Relaxed structures from a DFT study of P at the coincidence interface of Ru(0001) with bcc Ta(110)

They can include metastable forms and reference structures, such as a clean host or a free molecule. Learned potentials proposed many of the starting structures, and made any amorphous part.

A periodic cell (PRu83Ta40), relaxed in r2SCAN with the first 22 atoms held:
124
Lattice="-4.0563 7.0257 0 -6.7605 -7.0257 0 -0.5443 -0.341 24.4468" pbc="T T T"
Ta -5.84 -5.061 20.402
Ta -8.843 -3.606 20.443
Ta -6.482 -2.196 20.449
Ta -9.472 -0.865 20.43
Ta -4.063 -0.865 20.43
Ta -7.08 0.648 20.432
Ta -1.671 0.648 20.432
Ta -4.488 1.965 20.402
Ta -7.491 3.42 20.443
Ta -5.131 4.83 20.449
Ru -6.695 -4.581 22.696
Ru -5.197 -2.349 22.712
Ru -7.977 -2.241 22.729
Ru -2.569 -2.241 22.729
Ru -9.255 0.135 22.736
Ru -3.846 0.135 22.736
Ru -7.994 2.344 22.735
Ru -2.585 2.344 22.735
Ru -5.344 2.445 22.696
Ru -3.846 4.677 22.712
Ru -6.494 -0.021 22.759
Ru -1.085 -0.021 22.759
Ru -6.029 -5.85 0.427
Ru -7.411 -3.509 0.421
Ru -4.7 -3.532 0.415
Ru -8.744 -1.163 0.42
Ru -6.025 -1.196 0.426
Ru -3.337 -1.162 0.419
Ru -7.359 1.155 0.446
Ru -4.676 1.176 0.429
Ru -1.951 1.155 0.445
Ru -6.06 3.517 0.423
Ru -3.347 3.495 0.415
Ru -4.673 5.83 0.428
Ru -6.029 -4.298 2.538
Ru -7.375 -1.964 2.528
Ru -4.665 -1.971 2.528
Ru -1.969 -1.964 2.53
Ru -8.721 0.378 2.532
Ru -6.014 0.369 2.537
Ru -3.314 0.378 2.533
Ru -0.605 0.371 2.545
Ru -7.379 2.719 2.532
Ru -4.678 2.727 2.532
Ru -1.969 2.719 2.529
Ru -3.312 5.054 2.527
Ru -6.007 -5.874 4.668
Ru -7.362 -3.534 4.683
Ru -4.659 -3.53 4.682
Ru -8.709 -1.194 4.676
Ru -6.005 -1.192 4.687
Ru -3.306 -1.193 4.673
Ru -7.357 1.152 4.681
Ru -4.658 1.152 4.675
Ru -1.957 1.151 4.677
Ru -6.014 3.49 4.677
Ru -3.307 3.49 4.678
Ru -4.654 5.832 4.674
Ru -6.003 -4.318 6.818
Ru -7.333 -1.996 6.827
Ru -4.633 -1.973 6.834
Ru -8.691 0.351 6.797
Ru -6 0.369 6.823
Ru -3.299 0.351 6.813
Ru -0.594 0.367 6.81
Ru -7.36 2.716 6.832
Ru -4.648 2.705 6.824
Ru -1.937 2.72 6.814
Ru -6 5.04 6.811
Ru -3.278 5.042 6.803
Ru -5.974 -5.895 8.883
Ru -8.647 -1.222 8.898
Ru -5.977 -1.201 8.943
Ru -3.243 -1.213 8.928
Ru -4.633 1.136 8.93
Ru -7.364 1.161 8.915
Ru -1.967 1.162 8.926
Ru -5.997 3.478 8.939
Ru -3.297 3.485 8.915
Ru -4.616 5.81 8.901
Ru -7.337 -3.571 8.975
Ru -4.669 -3.541 8.951
P -0.672 0.365 10.697
Ru -9.933 -1.96 11.037
Ru -8.65 0.284 11.038
Ru -6.043 0.444 11.021
Ru -4.56 -1.913 11.076
Ru -3.284 0.313 11.13
Ru -4.627 2.647 11.087
Ru -7.418 2.753 11.107
Ru -5.843 5.012 11.148
Ru -6.108 -4.601 11.21
Ru -7.158 -2.095 11.155
Ru -2.021 2.804 11.153
Ta -6.951 -7.059 13.116
Ta -7.499 -4.22 13.432
Ta -5.059 -2.947 13.358
Ta -2.711 -1.458 13.4
Ta -8.125 -1.431 13.373
Ta -5.53 -0.17 13.384
Ta -8.536 1.35 13.381
Ta -3.177 1.414 13.404
Ta -6.106 2.711 13.366
Ta -3.779 4.192 13.359
Ta -5.975 -4.963 15.74
Ta -8.962 -3.569 15.738
Ta -4.086 -0.773 15.737
Ta -9.538 -0.746 15.675
Ta -7.047 0.607 15.733
Ta -1.629 0.63 15.69
Ta -4.635 2.053 15.74
Ta -7.577 3.424 15.732
Ta -5.186 4.857 15.741
Ta -6.528 -2.181 15.754
Ta -7.418 -4.3 18.052
Ta -5.005 -2.89 18.078
Ta -7.982 -1.504 18.065
Ta -2.56 -1.504 18.065
Ta -10.967 -0.07 18.053
Ta -5.559 -0.091 18.072
Ta -8.511 1.314 18.066
Ta -3.102 1.324 18.065
Ta -6.063 2.707 18.059
Ta -3.664 4.148 18.068

A periodic cell (PRu83Ta40), relaxed in r2SCAN with the first 22 atoms held:
124
Lattice="-4.0563 7.0257 0 -6.7605 -7.0257 0 -0.5443 -0.341 24.4468" pbc="T T T"
Ta -5.84 -5.061 20.402
Ta -8.843 -3.606 20.443
Ta -6.482 -2.196 20.449
Ta -9.472 -0.865 20.43
Ta -4.063 -0.865 20.43
Ta -7.08 0.648 20.432
Ta -1.671 0.648 20.432
Ta -4.488 1.965 20.402
Ta -7.491 3.42 20.443
Ta -5.131 4.83 20.449
Ru -6.695 -4.581 22.696
Ru -5.197 -2.349 22.712
Ru -7.977 -2.241 22.729
Ru -2.569 -2.241 22.729
Ru -9.255 0.135 22.736
Ru -3.846 0.135 22.736
Ru -7.994 2.344 22.735
Ru -2.585 2.344 22.735
Ru -5.344 2.445 22.696
Ru -3.846 4.677 22.712
Ru -6.494 -0.021 22.759
Ru -1.085 -0.021 22.759
Ru -6.06 -5.834 0.427
Ru -7.443 -3.492 0.422
Ru -4.731 -3.517 0.413
Ru -6.06 -1.181 0.426
Ru -8.777 -1.149 0.423
Ru -3.37 -1.148 0.424
Ru -7.39 1.17 0.444
Ru -4.708 1.192 0.428
Ru -1.983 1.17 0.444
Ru -6.091 3.533 0.423
Ru -3.379 3.508 0.412
Ru -4.708 5.845 0.429
Ru -6.087 -4.272 2.533
Ru -7.435 -1.937 2.535
Ru -4.722 -1.943 2.529
Ru -2.027 -1.937 2.529
Ru -8.78 0.407 2.532
Ru -6.071 0.397 2.54
Ru -3.372 0.406 2.533
Ru -0.665 0.397 2.536
Ru -7.436 2.744 2.531
Ru -2.029 2.744 2.532
Ru -4.736 2.753 2.534
Ru -3.372 5.082 2.527
Ru -6.099 -5.832 4.668
Ru -7.452 -3.496 4.678
Ru -4.744 -3.492 4.678
Ru -6.094 -1.151 4.674
Ru -3.392 -1.151 4.681
Ru -8.804 -1.149 4.678
Ru -7.449 1.192 4.675
Ru -4.743 1.193 4.68
Ru -2.047 1.189 4.673
Ru -6.098 3.53 4.687
Ru -3.395 3.531 4.674
Ru -4.748 5.874 4.674
Ru -6.093 -4.27 6.805
Ru -7.455 -1.931 6.809
Ru -4.752 -1.934 6.817
Ru -2.052 -1.931 6.816
Ru -8.819 0.43 6.801
Ru -6.121 0.426 6.814
Ru -3.41 0.411 6.831
Ru -0.716 0.428 6.818
Ru -7.473 2.757 6.836
Ru -4.746 2.756 6.83
Ru -2.064 2.764 6.821
Ru -3.421 5.089 6.804
Ru -6.156 -5.82 8.917
Ru -7.458 -3.512 8.912
Ru -3.41 -1.163 8.925
Ru -8.842 -1.13 8.869
Ru -6.108 -1.128 8.916
Ru -7.5 1.208 8.941
Ru -4.785 1.183 8.938
Ru -2.094 1.236 8.943
Ru -6.11 3.517 8.93
Ru -3.414 3.552 8.948
Ru -4.78 5.906 8.914
Ru -4.776 -3.473 8.954
P -7.486 -1.924 10.67
Ru -8.935 0.398 11.038
Ru -6.052 5.041 11.01
Ru -3.454 5.192 11.044
Ru -4.775 -1.866 11.13
Ru -3.503 0.352 11.081
Ru -0.826 0.502 11.124
Ru -4.705 2.688 11.098
Ru -7.488 2.803 11.099
Ru -6.031 -4.365 11.157
Ru -8.762 -4.03 11.217
Ru -6.212 0.481 11.152
Ta -7.823 -1.569 13.109
Ta -7.297 -4.396 13.426
Ta -4.851 -3.011 13.394
Ta -2.524 -1.438 13.381
Ta -10.742 -0.17 13.381
Ta -5.335 -0.135 13.413
Ta -8.299 1.228 13.362
Ta -2.945 1.324 13.369
Ta -5.986 2.739 13.365
Ta -3.527 4.06 13.368
Ta -5.832 -5.049 15.738
Ta -8.817 -3.654 15.733
Ta -6.406 -2.237 15.695
Ta -9.33 -0.849 15.666
Ta -3.961 -0.825 15.737
Ta -6.909 0.565 15.745
Ta -4.509 2.008 15.734
Ta -7.455 3.382 15.74
Ta -5.042 4.809 15.725
Ta -1.505 0.575 15.758
Ta -7.353 -4.34 18.051
Ta -4.95 -2.916 18.066
Ta -7.906 -1.541 18.053
Ta -2.495 -1.525 18.074
Ta -10.89 -0.111 18.062
Ta -5.497 -0.108 18.063
Ta -8.446 1.287 18.073
Ta -3.046 1.294 18.081
Ta -6.003 2.702 18.057
Ta -3.594 4.114 18.064

A periodic cell (PRu83Ta40), relaxed in r2SCAN with the first 22 atoms held:
124
Lattice="-4.0563 7.0257 0 -6.7605 -7.0257 0 -0.5443 -0.341 24.4468" pbc="T T T"
Ta -5.84 -5.061 20.402
Ta -8.843 -3.606 20.443
Ta -6.482 -2.196 20.449
Ta -9.472 -0.865 20.43
Ta -4.063 -0.865 20.43
Ta -7.08 0.648 20.432
Ta -1.671 0.648 20.432
Ta -4.488 1.965 20.402
Ta -7.491 3.42 20.443
Ta -5.131 4.83 20.449
Ru -6.695 -4.581 22.696
Ru -5.197 -2.349 22.712
Ru -7.977 -2.241 22.729
Ru -2.569 -2.241 22.729
Ru -9.255 0.135 22.736
Ru -3.846 0.135 22.736
Ru -7.994 2.344 22.735
Ru -2.585 2.344 22.735
Ru -5.344 2.445 22.696
Ru -3.846 4.677 22.712
Ru -6.494 -0.021 22.759
Ru -1.085 -0.021 22.759
Ru -6.039 -5.837 0.43
Ru -7.422 -3.496 0.424
Ru -4.71 -3.519 0.416
Ru -8.757 -1.151 0.42
Ru -6.038 -1.184 0.428
Ru -3.348 -1.15 0.421
Ru -7.371 1.167 0.447
Ru -4.688 1.189 0.43
Ru -1.962 1.168 0.446
Ru -6.07 3.53 0.425
Ru -3.358 3.508 0.414
Ru -4.685 5.841 0.425
Ru -6.051 -4.277 2.535
Ru -7.397 -1.942 2.53
Ru -4.685 -1.949 2.532
Ru -1.988 -1.941 2.533
Ru -8.743 0.4 2.533
Ru -6.034 0.393 2.538
Ru -3.335 0.401 2.531
Ru -0.626 0.394 2.537
Ru -7.399 2.741 2.533
Ru -1.991 2.74 2.534
Ru -4.698 2.751 2.533
Ru -3.333 5.079 2.538
Ru -6.041 -5.838 4.685
Ru -7.394 -3.501 4.689
Ru -4.691 -3.502 4.689
Ru -8.744 -1.159 4.675
Ru -6.038 -1.157 4.675
Ru -3.336 -1.159 4.674
Ru -7.396 1.186 4.678
Ru -4.69 1.185 4.674
Ru -1.987 1.187 4.677
Ru -6.042 3.523 4.687
Ru -3.34 3.526 4.682
Ru -4.687 5.87 4.675
Ru -6.039 -4.28 6.835
Ru -7.373 -1.945 6.813
Ru -4.674 -1.933 6.822
Ru -1.962 -1.942 6.82
Ru -8.747 0.398 6.817
Ru -6.052 0.412 6.815
Ru -3.336 0.404 6.811
Ru -0.638 0.427 6.81
Ru -4.691 2.747 6.827
Ru -7.389 2.754 6.832
Ru -1.989 2.761 6.829
Ru -3.332 5.091 6.824
Ru -6.055 -5.849 8.935
Ru -7.384 -3.492 8.949
Ru -4.68 -3.475 8.93
Ru -8.713 -1.189 8.91
Ru -3.267 -1.17 8.895
Ru -6.02 -1.14 8.914
Ru -7.433 1.191 8.933
Ru -4.696 1.163 8.915
Ru -2.019 1.22 8.925
Ru -3.35 3.555 8.93
Ru -4.674 5.902 8.904
Ru -6.029 3.525 8.964
Ru -4.568 -1.873 11.045
P -9.939 -1.82 11.012
Ru -6.113 0.49 11.028
Ru -6.002 -4.345 11.068
Ru -7.099 -1.995 11.132
Ru -8.806 0.283 11.079
Ru -3.351 0.328 11.051
Ru -0.749 0.628 11.092
Ru -4.678 2.592 11.088
Ru -7.43 2.787 11.107
Ru -2.048 2.921 11.149
Ru -5.6 4.995 11.189
Ta -3.691 4.05 13.333
Ta -7.402 -4.343 13.379
Ta -5.016 -2.98 13.353
Ta -8.066 -1.505 13.369
Ta -2.646 -1.497 13.354
Ta -10.9 -0.184 13.361
Ta -5.473 -0.186 13.357
Ta -8.462 1.294 13.371
Ta -3.047 1.321 13.366
Ta -6.066 2.676 13.369
Ta -5.939 -5.032 15.725
Ta -8.913 -3.643 15.713
Ta -6.49 -2.233 15.735
Ta -9.461 -0.822 15.721
Ta -4.051 -0.828 15.716
Ta -7.003 0.559 15.73
Ta -1.598 0.57 15.735
Ta -4.587 1.992 15.728
Ta -7.544 3.38 15.723
Ta -5.131 4.792 15.722
Ta -7.399 -4.339 18.048
Ta -6.045 2.691 18.049
Ta -4.993 -2.916 18.067
Ta -7.956 -1.538 18.065
Ta -2.546 -1.536 18.063
Ta -10.944 -0.112 18.063
Ta -5.539 -0.11 18.062
Ta -8.493 1.292 18.068
Ta -3.088 1.29 18.068
Ta -3.641 4.108 18.065

A periodic cell (PRu83Ta40), relaxed in r2SCAN with the first 22 atoms held:
124
Lattice="-4.0563 7.0257 0 -6.7605 -7.0257 0 -0.5443 -0.341 24.4468" pbc="T T T"
Ta -5.84 -5.061 20.402
Ta -8.843 -3.606 20.443
Ta -6.482 -2.196 20.449
Ta -9.472 -0.865 20.43
Ta -4.063 -0.865 20.43
Ta -7.08 0.648 20.432
Ta -1.671 0.648 20.432
Ta -4.488 1.965 20.402
Ta -7.491 3.42 20.443
Ta -5.131 4.83 20.449
Ru -6.695 -4.581 22.696
Ru -5.197 -2.349 22.712
Ru -7.977 -2.241 22.729
Ru -2.569 -2.241 22.729
Ru -9.255 0.135 22.736
Ru -3.846 0.135 22.736
Ru -7.994 2.344 22.735
Ru -2.585 2.344 22.735
Ru -5.344 2.445 22.696
Ru -3.846 4.677 22.712
Ru -6.494 -0.021 22.759
Ru -1.085 -0.021 22.759
Ru -6.048 -5.848 0.43
Ru -7.431 -3.507 0.423
Ru -4.719 -3.53 0.418
Ru -8.765 -1.16 0.421
Ru -6.046 -1.195 0.428
Ru -3.356 -1.159 0.42
Ru -7.378 1.156 0.447
Ru -4.695 1.179 0.427
Ru -1.971 1.156 0.443
Ru -6.079 3.518 0.423
Ru -3.367 3.496 0.416
Ru -4.694 5.832 0.428
Ru -6.065 -4.294 2.535
Ru -7.412 -1.959 2.53
Ru -4.699 -1.967 2.529
Ru -2.002 -1.96 2.53
Ru -8.758 0.382 2.537
Ru -6.048 0.373 2.538
Ru -3.349 0.382 2.543
Ru -0.64 0.373 2.54
Ru -7.413 2.721 2.532
Ru -4.713 2.731 2.536
Ru -2.006 2.722 2.531
Ru -3.348 5.059 2.528
Ru -6.063 -5.869 4.672
Ru -7.414 -3.527 4.686
Ru -4.713 -3.528 4.681
Ru -8.769 -1.188 4.683
Ru -6.06 -1.184 4.684
Ru -3.358 -1.19 4.678
Ru -7.418 1.156 4.677
Ru -4.711 1.158 4.672
Ru -2.008 1.156 4.673
Ru -6.064 3.494 4.682
Ru -3.362 3.5 4.689
Ru -4.708 5.839 4.687
Ru -6.059 -4.321 6.827
Ru -7.402 -1.976 6.817
Ru -4.708 -1.967 6.818
Ru -1.99 -1.985 6.814
Ru -8.782 0.37 6.827
Ru -6.081 0.371 6.815
Ru -3.368 0.368 6.819
Ru -0.669 0.378 6.814
Ru -7.424 2.716 6.829
Ru -4.711 2.699 6.829
Ru -2.016 2.727 6.816
Ru -3.366 5.055 6.83
Ru -6.113 -5.904 8.949
Ru -7.399 -3.553 8.917
Ru -4.72 -3.503 8.944
Ru -8.743 -1.21 8.901
Ru -6.065 -1.18 8.931
Ru -3.314 -1.202 8.903
Ru -4.728 1.107 8.941
Ru -7.461 1.159 8.928
Ru -2.044 1.175 8.896
Ru -6.051 3.449 8.925
Ru -4.719 5.847 8.942
Ru -3.378 3.498 8.95
P -3.433 0.231 10.975
Ru -6.03 -4.389 11.1
Ru -7.278 -2.088 11.066
Ru -4.621 -1.831 11.088
Ru -8.872 0.3 11.051
Ru -6.314 0.373 11.13
Ru -7.435 2.75 11.054
Ru -2.003 2.827 11.062
Ru -5.849 4.82 11.106
Ru -3.31 5.138 11.068
Ru -0.987 0.395 11.164
Ru -4.642 2.491 11.156
Ta -2.576 -1.426 13.341
Ta -2.997 1.369 13.321
Ta -7.391 -4.279 13.359
Ta -4.981 -2.908 13.355
Ta -7.984 -1.411 13.362
Ta -10.814 -0.11 13.384
Ta -5.41 -0.096 13.398
Ta -8.409 1.375 13.357
Ta -6.04 2.75 13.367
Ta -3.622 4.096 13.36
Ta -5.904 -4.97 15.724
Ta -8.859 -3.582 15.728
Ta -6.448 -2.166 15.731
Ta -9.413 -0.767 15.723
Ta -4.004 -0.775 15.714
Ta -6.961 0.627 15.741
Ta -1.564 0.633 15.719
Ta -4.534 2.051 15.714
Ta -7.51 3.439 15.716
Ta -5.096 4.853 15.727
Ta -7.378 -4.305 18.047
Ta -6.024 2.722 18.044
Ta -4.969 -2.886 18.066
Ta -7.931 -1.503 18.067
Ta -2.522 -1.503 18.062
Ta -10.925 -0.077 18.06
Ta -5.512 -0.076 18.061
Ta -8.472 1.325 18.072
Ta -3.062 1.324 18.067
Ta -3.619 4.141 18.066

A periodic cell (PRu83Ta40), relaxed in r2SCAN with the first 22 atoms held:
124
Lattice="-4.0563 7.0257 0 -6.7605 -7.0257 0 -0.5443 -0.341 24.4468" pbc="T T T"
Ta -5.84 -5.061 20.402
Ta -8.843 -3.606 20.443
Ta -6.482 -2.196 20.449
Ta -9.472 -0.865 20.43
Ta -4.063 -0.865 20.43
Ta -7.08 0.648 20.432
Ta -1.671 0.648 20.432
Ta -4.488 1.965 20.402
Ta -7.491 3.42 20.443
Ta -5.131 4.83 20.449
Ru -6.695 -4.581 22.696
Ru -5.197 -2.349 22.712
Ru -7.977 -2.241 22.729
Ru -2.569 -2.241 22.729
Ru -9.255 0.135 22.736
Ru -3.846 0.135 22.736
Ru -7.994 2.344 22.735
Ru -2.585 2.344 22.735
Ru -5.344 2.445 22.696
Ru -3.846 4.677 22.712
Ru -6.494 -0.021 22.759
Ru -1.085 -0.021 22.759
Ru -6.038 -5.835 0.429
Ru -7.421 -3.495 0.424
Ru -4.708 -3.518 0.416
Ru -6.036 -1.184 0.429
Ru -8.754 -1.149 0.421
Ru -3.346 -1.148 0.421
Ru -7.368 1.169 0.445
Ru -4.685 1.191 0.427
Ru -1.961 1.17 0.446
Ru -6.068 3.531 0.422
Ru -3.357 3.508 0.415
Ru -4.684 5.843 0.427
Ru -6.047 -4.274 2.535
Ru -7.394 -1.937 2.531
Ru -4.681 -1.947 2.527
Ru -1.985 -1.938 2.53
Ru -8.738 0.404 2.534
Ru -6.03 0.394 2.536
Ru -3.33 0.403 2.533
Ru -0.624 0.394 2.537
Ru -7.395 2.742 2.531
Ru -1.988 2.742 2.534
Ru -4.694 2.753 2.544
Ru -3.33 5.08 2.527
Ru -6.036 -5.837 4.676
Ru -7.389 -3.498 4.678
Ru -4.687 -3.496 4.679
Ru -8.737 -1.154 4.679
Ru -6.034 -1.154 4.674
Ru -3.329 -1.157 4.675
Ru -7.388 1.19 4.685
Ru -4.682 1.189 4.671
Ru -1.979 1.188 4.688
Ru -6.038 3.528 4.677
Ru -3.333 3.531 4.679
Ru -4.679 5.872 4.685
Ru -6.036 -4.273 6.824
Ru -7.368 -1.937 6.819
Ru -4.674 -1.924 6.824
Ru -1.959 -1.944 6.818
Ru -8.732 0.409 6.819
Ru -6.032 0.422 6.812
Ru -3.321 0.404 6.811
Ru -0.635 0.417 6.825
Ru -7.39 2.754 6.823
Ru -4.678 2.751 6.827
Ru -1.981 2.761 6.826
Ru -3.319 5.105 6.818
Ru -6.033 -5.838 8.919
Ru -7.394 -3.5 8.948
Ru -4.702 -3.466 8.916
Ru -8.675 -1.157 8.908
Ru -3.278 -1.174 8.895
Ru -6.012 -1.115 8.925
Ru -7.408 1.212 8.935
Ru -4.664 1.201 8.926
Ru -2.004 1.21 8.933
Ru -6.029 3.51 8.931
Ru -3.35 3.561 8.921
Ru -4.667 5.888 8.928
Ru -4.615 -1.876 11.043
Ru -9.993 -1.81 11.047
Ru -0.676 0.517 11.048
P -4.567 2.629 11.038
Ru -6.022 -4.329 11.063
Ru -7.225 -1.949 11.108
Ru -3.272 0.252 11.088
Ru -8.756 0.351 11.067
Ru -6.035 0.613 11.09
Ru -7.518 2.792 11.092
Ru -2.12 2.804 11.134
Ru -5.817 4.935 11.147
Ta -6.079 2.647 13.303
Ta -3.707 4.014 13.321
Ta -7.437 -4.362 13.356
Ta -5.038 -3.005 13.352
Ta -8.101 -1.524 13.391
Ta -2.676 -1.541 13.397
Ta -10.914 -0.212 13.367
Ta -5.514 -0.233 13.365
Ta -8.478 1.286 13.385
Ta -3.059 1.253 13.384
Ta -5.954 -5.038 15.725
Ta -8.92 -3.663 15.71
Ta -6.508 -2.244 15.744
Ta -9.478 -0.841 15.729
Ta -4.063 -0.839 15.727
Ta -1.602 0.543 15.734
Ta -7.015 0.552 15.735
Ta -4.603 1.974 15.704
Ta -7.557 3.362 15.721
Ta -5.145 4.768 15.73
Ta -7.406 -4.343 18.048
Ta -6.049 2.681 18.044
Ta -4.998 -2.922 18.07
Ta -7.965 -1.543 18.07
Ta -2.551 -1.546 18.067
Ta -10.952 -0.118 18.067
Ta -5.543 -0.118 18.064
Ta -8.5 1.287 18.067
Ta -3.091 1.283 18.064
Ta -3.647 4.099 18.063

A periodic cell (PRu83Ta40), relaxed in r2SCAN with the first 22 atoms held:
124
Lattice="-4.0563 7.0257 0 -6.7605 -7.0257 0 -0.5443 -0.341 24.4468" pbc="T T T"
Ta -5.84 -5.061 20.402
Ta -8.843 -3.606 20.443
Ta -6.482 -2.196 20.449
Ta -9.472 -0.865 20.43
Ta -4.063 -0.865 20.43
Ta -7.08 0.648 20.432
Ta -1.671 0.648 20.432
Ta -4.488 1.965 20.402
Ta -7.491 3.42 20.443
Ta -5.131 4.83 20.449
Ru -6.695 -4.581 22.696
Ru -5.197 -2.349 22.712
Ru -7.977 -2.241 22.729
Ru -2.569 -2.241 22.729
Ru -9.255 0.135 22.736
Ru -3.846 0.135 22.736
Ru -7.994 2.344 22.735
Ru -2.585 2.344 22.735
Ru -5.344 2.445 22.696
Ru -3.846 4.677 22.712
Ru -6.494 -0.021 22.759
Ru -1.085 -0.021 22.759
Ru -6.053 -5.851 0.429
Ru -7.438 -3.512 0.42
Ru -4.725 -3.533 0.416
Ru -8.772 -1.164 0.423
Ru -6.053 -1.198 0.428
Ru -3.364 -1.164 0.424
Ru -7.385 1.153 0.446
Ru -4.702 1.175 0.428
Ru -1.977 1.155 0.444
Ru -6.086 3.515 0.423
Ru -3.372 3.492 0.413
Ru -4.7 5.828 0.427
Ru -6.078 -4.301 2.534
Ru -7.425 -1.966 2.527
Ru -4.712 -1.972 2.527
Ru -2.017 -1.967 2.526
Ru -8.77 0.375 2.534
Ru -6.061 0.367 2.541
Ru -3.362 0.376 2.532
Ru -0.653 0.367 2.538
Ru -7.425 2.713 2.534
Ru -4.726 2.724 2.533
Ru -2.017 2.716 2.542
Ru -3.36 5.054 2.527
Ru -6.081 -5.88 4.681
Ru -7.431 -3.541 4.681
Ru -4.728 -3.537 4.678
Ru -8.787 -1.196 4.689
Ru -6.081 -1.196 4.677
Ru -3.378 -1.198 4.678
Ru -7.435 1.143 4.681
Ru -4.73 1.146 4.68
Ru -2.026 1.146 4.673
Ru -6.081 3.484 4.681
Ru -3.38 3.489 4.675
Ru -4.727 5.831 4.675
Ru -6.075 -4.335 6.821
Ru -7.436 -1.993 6.814
Ru -4.742 -1.985 6.816
Ru -2.025 -1.993 6.811
Ru -8.801 0.351 6.832
Ru -6.099 0.359 6.827
Ru -3.396 0.354 6.816
Ru -0.695 0.368 6.818
Ru -7.441 2.7 6.826
Ru -4.728 2.695 6.822
Ru -2.042 2.703 6.827
Ru -3.386 5.05 6.815
Ru -6.121 -5.907 8.937
Ru -7.437 -3.595 8.9
Ru -4.738 -3.529 8.922
Ru -8.788 -1.234 8.921
Ru -6.117 -1.214 8.943
Ru -3.376 -1.236 8.901
Ru -7.47 1.142 8.931
Ru -4.766 1.107 8.941
Ru -2.077 1.156 8.916
Ru -6.069 3.445 8.922
Ru -3.385 3.489 8.932
Ru -4.756 5.841 8.918
P -2.133 2.825 11.048
Ru -6.016 4.957 11.021
Ru -5.953 -4.393 11.093
Ru -7.449 -2.167 11.069
Ru -4.727 -1.908 11.067
Ru -3.49 0.248 11.052
Ru -8.858 0.311 11.06
Ru -6.235 0.355 11.12
Ru -4.618 2.606 11.135
Ru -7.455 2.744 11.065
Ru -3.435 5.237 11.099
Ru -0.863 0.479 11.151
Ta -7.342 -4.206 13.299
Ta -2.939 1.417 13.326
Ta -5.995 2.811 13.345
Ta -4.916 -2.882 13.378
Ta -2.513 -1.359 13.356
Ta -7.903 -1.348 13.38
Ta -10.756 -0.034 13.415
Ta -5.33 -0.046 13.4
Ta -8.36 1.407 13.367
Ta -3.579 4.168 13.366
Ta -5.867 -4.942 15.727
Ta -8.824 -3.554 15.704
Ta -6.412 -2.146 15.728
Ta -9.378 -0.746 15.725
Ta -3.964 -0.74 15.725
Ta -6.92 0.654 15.75
Ta -1.527 0.665 15.73
Ta -4.505 2.087 15.71
Ta -7.472 3.464 15.725
Ta -5.065 4.89 15.727
Ta -7.364 -4.291 18.045
Ta -6.008 2.734 18.046
Ta -4.955 -2.874 18.065
Ta -7.91 -1.489 18.064
Ta -2.503 -1.49 18.067
Ta -10.907 -0.061 18.061
Ta -5.493 -0.061 18.068
Ta -8.456 1.338 18.075
Ta -3.044 1.342 18.065
Ta -3.602 4.156 18.064
